Relaxed surfaces of Ti8IrPt7Ge8 (Pm)

Miller indices refer to the conventional cell with roughly a = 6.4 Å, b = 7.8 Å, c = 7.5 Å, beta = 90.0°. A slab's termination, or an adsorbate's site, needn't be the most stable one. Unless it was free, the lattice is the bulk crystal's, which may come from another functional.

A (012) slab (32 Ge, 4 Ir, 28 Pt and 32 Ti atoms), relaxed in r2SCAN with the first 34 atoms held:
96
Lattice="6.3892 0 0 0.0284 17.2374 0 0 0 28.1676" pbc="T T F"
Ti 2.998 9.211 11.922
Ti 3.42 2.758 12.032
Pt 5.458 4.922 11.963
Pt 0.964 7.086 11.989
Ge 4.794 7.284 12.345
Ge 1.598 11.611 12.419
Ti 6.207 9.65 12.829
Pt 4.167 11.783 12.794
Pt 2.289 13.96 12.83
Ti 0.223 16.104 12.786
Ge 4.837 14.149 13.22
Ge 1.583 1.237 13.254
Ir 5.471 1.423 13.636
Ti 3.024 5.72 13.611
Pt 0.964 3.6 13.678
Ti 3.449 16.574 13.69
Ge 4.794 3.756 14.054
Ge 1.598 8.113 14.114
Ti 6.207 6.172 14.544
Pt 4.167 8.301 14.481
Pt 2.282 10.468 14.516
Ti 0.223 12.597 14.485
Ge 4.853 10.658 14.908
Ge 1.67 14.988 14.951
Ti 2.998 2.231 15.304
Pt 5.487 15.179 15.345
Pt 0.964 0.106 15.371
Ti 3.449 13.015 15.414
Ge 4.794 0.304 15.727
Ge 1.598 4.631 15.801
Ti 6.207 2.67 16.211
Pt 4.167 4.803 16.176
Pt 2.289 6.98 16.212
Ti 0.223 9.124 16.168
Ge 0.866 4.751 7.197
Ge 4.593 7.667 7.797
Pt 4.777 5.18 7.956
Pt 2.291 6.592 8.036
Ge 1.587 11.689 7.962
Ti 6.092 2.591 8.141
Ti 6.373 9.505 8.09
Ge 4.931 14.36 8.648
Ge 1.766 1.207 8.741
Ti 3.37 9.831 8.733
Pt 5.473 11.938 8.681
Pt 1.074 14.037 8.728
Ti 3.022 16.048 8.773
Pt 4.256 1.204 9.22
Pt 2.072 3.767 9.292
Ti 6.235 16.686 9.52
Ti 0.1 5.965 9.558
Ge 1.625 8.221 9.808
Ge 4.588 3.717 9.911
Ti 3.065 12.715 10.084
Ir 5.489 8.335 10.181
Ti 3.452 6.33 10.325
Pt 1.008 10.611 10.311
Ge 4.82 10.709 10.694
Ge 1.61 15.142 10.809
Ti 0.229 2.285 10.996
Pt 4.219 15.221 11.028
Pt 2.247 0.279 11.09
Ti 6.2 13.199 11.156
Ge 1.643 4.698 11.538
Ge 4.793 0.4 11.551
Ge 4.839 7.201 16.644
Ge 1.583 11.498 16.633
Ti 3.037 15.937 17.006
Ir 5.482 11.601 17.09
Pt 1.06 13.932 17.147
Ti 3.508 9.648 17.159
Ge 1.625 1.167 17.441
Ge 4.847 13.971 17.38
Pt 4.174 1.282 17.874
Ti 0.251 5.567 17.885
Pt 2.262 3.554 17.988
Ti 6.232 16.417 18.119
Ge 4.947 3.594 18.181
Ge 1.447 8.151 18.261
Ti 3.063 12.443 18.649
Ti 3.407 5.873 18.686
Pt 5.285 8.035 18.93
Pt 1.148 10.636 18.956
Ge 5.01 10.62 19.391
Ti 6.294 12.973 19.354
Pt 4.278 15.125 19.437
Ti 0.247 1.941 19.473
Ge 1.723 14.809 19.542
Pt 2.263 17.226 19.485
Ti 2.986 9.162 20.048
Ge 4.654 0.309 20.244
Ir 5.291 4.966 20.166
Pt 1.543 6.625 20.169
Ti 3.649 2.893 20.266
Ge 1.338 4.145 20.404
Ge 4.139 6.946 21.062
